Relaxed point defects in HfInIr2 (I4/mmm)

Each is one defect in a periodic cell, named by the atoms that it adds and removes. Nearby atoms may have rearranged, and its site needn't be the most stable one. Unless it was free, the lattice is the bulk crystal's, which may come from another functional.

One interstitial H atom (HHf8In8Ir16), relaxed in r2SCAN with the lattice free:
33
Lattice="-8.6134 0 0 4.3067 4.3207 7.2823 17.2268 17.2826 14.5646" pbc="T T T"
Ir -2.163 4.299 5.446
Ir 2.141 4.299 5.446
Ir -0.011 6.461 5.47
Ir 4.296 6.461 5.453
In -2.164 6.461 7.266
In 2.142 6.461 7.266
Hf -0.011 8.622 7.271
Ir -0.011 6.461 9.084
Ir 4.296 6.461 9.083
Ir 2.144 8.62 9.087
Ir 6.448 8.62 9.087
In -0.011 8.628 10.908
In 4.296 8.707 10.908
Hf 6.47 10.782 10.908
Hf 10.735 10.782 10.908
In 4.296 12.857 10.908
In 8.603 12.936 10.908
Ir 6.448 12.944 12.728
Ir 10.758 12.944 12.728
Ir 8.603 15.103 12.732
Ir 12.909 15.103 12.732
Hf 8.603 12.942 14.545
In 6.45 15.103 14.55
In 10.755 15.103 14.55
Hf 12.909 17.263 14.553
Ir 8.603 15.103 16.345
Ir 12.909 15.103 16.362
Ir 10.754 17.265 16.37
Ir 15.064 17.265 16.37
Hf 10.795 19.423 18.19
Hf 15.024 19.423 18.19
H 17.216 19.423 18.19
Hf 12.909 21.584 21.827
